Relaxed structures: P63/mmc WS2(0001) on P-3m1 Mg3Sb2(10-11)

13 cells of WS2(0001) on 3 of Mg3Sb2(10-11), with [4-510] along [2-1-1-3]; the film is strained by +2.8% and −3.2% in the plane and +0.8% along its normal. The learned potential PET-MAD placed the film on the substrate, for up to three pairs of terminations. DFT then relaxed up to 6 Å on each side of the interface, with the rest of the substrate held and the rest of the film rigid, and the same atoms of each slab alone.

The interface (63 Mg, 104 S, 42 Sb and 52 W atoms), relaxed in r2SCAN+rVV10:
261
Lattice="2.2795 8.2143 0 -13.6772 0 0 0 0 60.48" pbc="T T F"
Mg -9.121 1.534 6.781
Mg -4.562 1.534 6.781
Mg -0.003 1.534 6.781
Sb -11.401 3.074 7.15
Sb -6.842 3.074 7.15
Sb -2.283 3.074 7.15
Mg -9.119 5.121 7.835
Mg -4.56 5.121 7.835
Mg -0.001 5.121 7.835
Sb -11.401 7.112 7.792
Sb -6.842 7.112 7.792
Sb -2.283 7.112 7.792
Mg -11.402 0.375 8.63
Mg -6.842 0.375 8.63
Mg -2.283 0.375 8.63
Mg -11.396 3.335 9.982
Mg -6.837 3.335 9.982
Mg -2.277 3.335 9.982
Sb -9.12 4.881 10.708
Sb -4.561 4.881 10.708
Sb -0.001 4.881 10.708
Mg -11.394 6.996 10.915
Mg -6.835 6.996 10.915
Mg -2.276 6.996 10.915
Sb -11.398 0.794 11.414
Sb -6.839 0.794 11.414
Sb -2.28 0.794 11.414
Mg -9.118 2.308 12.084
Mg -4.559 2.308 12.084
Mg 0 2.308 12.084
Mg -9.118 5.255 13.471
Mg -4.559 5.255 13.471
Mg 0 5.255 13.471
Sb -11.398 6.769 14.142
Sb -6.839 6.769 14.142
Sb -2.28 6.769 14.142
Mg -11.398 0.623 14.509
Mg -6.839 0.623 14.509
Mg -2.28 0.623 14.509
Sb -9.118 2.692 14.876
Sb -4.559 2.692 14.876
Sb 0 2.692 14.876
Mg -11.398 4.206 15.547
Mg -6.839 4.206 15.547
Mg -2.28 4.206 15.547
Mg -11.398 7.153 16.933
Mg -6.839 7.153 16.933
Mg -2.28 7.153 16.933
Sb -11.398 0.453 17.604
Sb -6.839 0.453 17.604
Sb -2.28 0.453 17.604
Mg -9.118 2.521 17.971
Mg -4.559 2.521 17.971
Mg 0 2.521 17.971
Sb -11.398 4.589 18.338
Sb -6.839 4.589 18.338
Sb -2.28 4.589 18.338
Mg -9.118 6.104 19.009
Mg -4.559 6.104 19.009
Mg 0 6.104 19.009
Mg -11.398 0.836 20.395
Mg -6.839 0.836 20.395
Mg -2.28 0.836 20.395
Sb -9.118 2.35 21.066
Sb -4.559 2.35 21.066
Sb 0 2.35 21.066
Mg -11.398 4.419 21.433
Mg -6.839 4.419 21.433
Mg -2.28 4.419 21.433
Sb -9.118 6.487 21.8
Sb -4.559 6.487 21.8
Sb 0 6.487 21.8
Mg -11.398 8.002 22.471
Mg -6.839 8.002 22.471
Mg -2.28 8.002 22.471
Mg -9.118 2.734 23.858
Mg -4.559 2.734 23.858
Mg 0 2.734 23.858
Sb -11.401 4.245 24.533
Sb -6.843 4.244 24.537
Sb -2.282 4.248 24.521
Mg -9.11 6.249 25.077
Mg -4.554 6.244 25.079
Mg 0.007 6.251 25.074
Sb -9.106 0.147 25.229
Sb 0.01 0.147 25.221
Sb -4.55 0.153 25.241
Mg -11.392 1.687 25.906
Mg -6.835 1.692 25.918
Mg -2.271 1.695 25.9
Mg -11.379 4.631 27.342
Mg -2.25 4.636 27.335
Mg -6.835 4.632 27.352
Mg -11.39 8.133 28.102
Mg -6.838 8.113 28.115
Mg -2.272 8.113 28.14
Sb -9.114 6.107 28.227
Sb -4.547 6.092 28.209
Sb 0.014 6.121 28.214
Sb -11.38 1.948 28.688
Sb -6.828 1.973 28.707
Sb -2.219 1.99 28.68
Mg -4.525 3.449 29.328
Mg -9.118 3.473 29.358
Mg 0.061 3.52 29.362
S -12.522 0.423 31.978
S -7.083 1.049 32.005
S -1.642 1.683 32.012
S -9.854 2.341 31.978
S -4.443 2.967 31.986
S 0.966 3.591 31.979
S -7.258 4.227 31.977
S -1.822 4.856 31.976
S -10.064 5.494 31.977
S -4.626 6.13 31.994
S 0.81 6.757 31.985
S -7.422 7.381 31.969
S -1.993 8.008 31.976
W -10.703 0.661 33.532
W -5.276 1.284 33.549
W -10.876 3.825 33.538
W -8.255 5.719 33.545
W -2.464 0.028 33.561
W 0.162 1.914 33.558
W -8.061 2.556 33.563
W -2.627 3.187 33.557
W -5.446 4.466 33.553
W -0.014 5.093 33.552
W -2.82 6.346 33.554
W -11.06 6.976 33.556
W -5.623 7.611 33.568
S -12.504 0.428 35.114
S -7.073 1.063 35.134
S -1.641 1.694 35.135
S -9.886 2.329 35.107
S -4.449 2.959 35.108
S 0.991 3.591 35.106
S -7.253 4.233 35.119
S -1.817 4.855 35.121
S -10.061 5.48 35.115
S -4.624 6.117 35.131
S 0.811 6.748 35.126
S -7.441 7.387 35.113
S -1.998 8.012 35.119
S -2.46 0.059 38.241
S -10.701 0.691 38.241
S -5.266 1.323 38.241
S 0.17 1.955 38.241
S -8.071 2.587 38.241
S -2.635 3.218 38.241
S -10.877 3.85 38.241
S -5.441 4.482 38.241
S -0.005 5.114 38.241
S -8.246 5.746 38.241
S -2.811 6.378 38.241
S -11.052 7.01 38.241
S -5.616 7.641 38.241
W -12.512 0.465 39.806
W -7.076 1.097 39.806
W -1.641 1.729 39.806
W -9.882 2.361 39.806
W -4.446 2.993 39.806
W 0.99 3.625 39.806
W -7.252 4.257 39.806
W -1.816 4.888 39.806
W -10.057 5.52 39.806
W -4.622 6.152 39.806
W 0.814 6.784 39.806
W -7.427 7.416 39.806
W -1.991 8.048 39.806
S -2.461 0.059 41.372
S -10.702 0.69 41.372
S -5.266 1.322 41.372
S 0.17 1.954 41.372
S -8.072 2.586 41.372
S -2.636 3.218 41.372
S -10.877 3.85 41.372
S -5.441 4.482 41.372
S -0.006 5.114 41.372
S -8.247 5.745 41.372
S -2.811 6.377 41.372
S -11.053 7.009 41.372
S -5.617 7.641 41.372
S -12.519 0.467 44.496
S -7.083 1.099 44.496
S -1.647 1.731 44.496
S -9.889 2.363 44.496
S -4.453 2.995 44.496
S 0.983 3.627 44.496
S -7.259 4.259 44.496
S -1.823 4.89 44.496
S -10.064 5.522 44.496
S -4.628 6.154 44.496
S 0.807 6.786 44.496
S -7.434 7.418 44.496
S -1.998 8.05 44.496
W -2.467 0.061 46.06
W -10.709 0.693 46.06
W -5.273 1.325 46.06
W 0.163 1.957 46.06
W -8.079 2.588 46.06
W -2.643 3.22 46.06
W -10.884 3.852 46.06
W -5.448 4.484 46.06
W -0.013 5.116 46.06
W -8.254 5.748 46.06
W -2.818 6.38 46.06
W -11.059 7.012 46.06
W -5.624 7.643 46.06
S -12.518 0.467 47.624
S -7.083 1.099 47.624
S -1.647 1.731 47.624
S -9.888 2.363 47.624
S -4.452 2.995 47.624
S 0.984 3.627 47.624
S -7.258 4.258 47.624
S -1.822 4.89 47.624
S -10.063 5.522 47.624
S -4.628 6.154 47.624
S 0.808 6.786 47.624
S -7.433 7.418 47.624
S -1.997 8.05 47.624
S -2.473 0.08 50.682
S -10.714 0.712 50.682
S -5.279 1.344 50.682
S 0.157 1.976 50.682
S -8.084 2.608 50.682
S -2.648 3.24 50.682
S -10.89 3.872 50.682
S -5.454 4.503 50.682
S -0.018 5.135 50.682
S -8.26 5.767 50.682
S -2.824 6.399 50.682
S -11.065 7.031 50.682
S -5.629 7.663 50.682
W -12.526 0.483 52.247
W -7.09 1.115 52.247
W -1.654 1.747 52.247
W -9.896 2.379 52.247
W -4.46 3.011 52.247
W 0.976 3.643 52.247
W -7.265 4.274 52.247
W -1.83 4.906 52.247
W -10.071 5.538 52.247
W -4.635 6.17 52.247
W 0.801 6.802 52.247
W -7.441 7.434 52.247
W -2.005 8.066 52.247
S -2.472 0.076 53.812
S -10.714 0.707 53.812
S -5.278 1.339 53.812
S 0.158 1.971 53.812
S -8.084 2.603 53.812
S -2.648 3.235 53.812
S -10.889 3.867 53.812
S -5.453 4.499 53.812
S -0.018 5.131 53.812
S -8.259 5.762 53.812
S -2.823 6.394 53.812
S -11.064 7.026 53.812
S -5.629 7.658 53.812

The strained slab of P63/mmc WS2(0001) alone (104 S and 52 W atoms), relaxed in r2SCAN+rVV10:
156
Lattice="2.2795 8.2143 0 -13.6772 0 0 0 0 35.84" pbc="T T F"
S -12.497 0.405 7.016
S -7.061 1.037 7.016
S -1.626 1.668 7.016
S -9.867 2.3 7.017
S -4.431 2.932 7.016
S -12.672 3.564 7.016
S -7.236 4.196 7.017
S -1.801 4.828 7.016
S -10.042 5.46 7.017
S -4.606 6.092 7.016
S 0.829 6.724 7.017
S -7.412 7.355 7.016
S -1.976 7.987 7.016
W -2.446 0.002 8.582
W -10.688 0.634 8.582
W -5.252 1.266 8.581
W 0.184 1.898 8.581
W -8.057 2.529 8.582
W -2.621 3.161 8.582
W -10.863 3.793 8.581
W -5.427 4.425 8.582
W 0.009 5.057 8.582
W -8.233 5.689 8.582
W -2.797 6.321 8.582
W -11.038 6.952 8.582
W -5.602 7.584 8.582
S -12.497 0.405 10.147
S -7.061 1.037 10.147
S -1.625 1.669 10.147
S -9.867 2.301 10.147
S -4.431 2.933 10.147
S -12.672 3.564 10.147
S -7.237 4.196 10.147
S -1.801 4.828 10.147
S -10.042 5.46 10.147
S -4.606 6.092 10.147
S 0.829 6.724 10.147
S -7.412 7.356 10.147
S -1.976 7.988 10.147
S -2.457 0.014 13.226
S -10.698 0.646 13.226
S -5.263 1.278 13.226
S 0.173 1.909 13.226
S -8.068 2.541 13.226
S -2.632 3.173 13.226
S -10.874 3.805 13.226
S -5.438 4.437 13.226
S -0.002 5.069 13.226
S -8.244 5.701 13.226
S -2.808 6.332 13.226
S -11.049 6.964 13.226
S -5.613 7.596 13.226
W -12.509 0.42 14.791
W -7.073 1.052 14.791
W -1.638 1.684 14.791
W -9.879 2.316 14.791
W -4.443 2.948 14.791
W 0.993 3.579 14.791
W -7.249 4.211 14.791
W -1.813 4.843 14.791
W -10.054 5.475 14.791
W -4.619 6.107 14.791
W 0.817 6.739 14.791
W -7.424 7.371 14.791
W -1.988 8.002 14.791
S -2.458 0.013 16.357
S -10.699 0.645 16.357
S -5.263 1.277 16.357
S 0.172 1.909 16.357
S -8.069 2.541 16.357
S -2.633 3.173 16.357
S -10.874 3.804 16.357
S -5.439 4.436 16.357
S -0.003 5.068 16.357
S -8.244 5.7 16.357
S -2.808 6.332 16.357
S -11.05 6.964 16.357
S -5.614 7.596 16.357
S -12.516 0.422 19.481
S -7.08 1.054 19.481
S -1.644 1.686 19.481
S -9.886 2.318 19.481
S -4.45 2.95 19.481
S 0.986 3.581 19.481
S -7.256 4.213 19.481
S -1.82 4.845 19.481
S -10.061 5.477 19.481
S -4.625 6.109 19.481
S 0.81 6.741 19.481
S -7.431 7.373 19.481
S -1.995 8.005 19.481
W -2.465 0.016 21.045
W -10.706 0.648 21.045
W -5.27 1.28 21.045
W 0.166 1.911 21.045
W -8.076 2.543 21.045
W -2.64 3.175 21.045
W -10.881 3.807 21.045
W -5.445 4.439 21.045
W -0.01 5.071 21.045
W -8.251 5.703 21.045
W -2.815 6.334 21.045
W -11.057 6.966 21.045
W -5.621 7.598 21.045
S -12.515 0.422 22.609
S -7.08 1.054 22.609
S -1.644 1.686 22.609
S -9.885 2.318 22.609
S -4.449 2.949 22.609
S 0.986 3.581 22.609
S -7.255 4.213 22.609
S -1.819 4.845 22.609
S -10.061 5.477 22.609
S -4.625 6.109 22.609
S 0.811 6.741 22.609
S -7.43 7.372 22.609
S -1.995 8.004 22.609
S -2.47 0.035 25.667
S -10.712 0.667 25.667
S -5.276 1.299 25.667
S 0.16 1.931 25.667
S -8.081 2.562 25.667
S -2.646 3.194 25.667
S -10.887 3.826 25.667
S -5.451 4.458 25.667
S -0.015 5.09 25.667
S -8.257 5.722 25.667
S -2.821 6.354 25.667
S -11.062 6.986 25.667
S -5.627 7.617 25.667
W -12.523 0.438 27.232
W -7.087 1.07 27.232
W -1.651 1.702 27.232
W -9.893 2.334 27.232
W -4.457 2.966 27.232
W 0.979 3.597 27.232
W -7.262 4.229 27.232
W -1.827 4.861 27.232
W -10.068 5.493 27.232
W -4.632 6.125 27.232
W 0.804 6.757 27.232
W -7.438 7.389 27.232
W -2.002 8.02 27.232
S -2.47 0.03 28.797
S -10.711 0.662 28.797
S -5.275 1.294 28.797
S 0.161 1.926 28.797
S -8.081 2.558 28.797
S -2.645 3.19 28.797
S -10.886 3.821 28.797
S -5.45 4.453 28.797
S -0.015 5.085 28.797
S -8.256 5.717 28.797
S -2.82 6.349 28.797
S -11.062 6.981 28.797
S -5.626 7.613 28.797
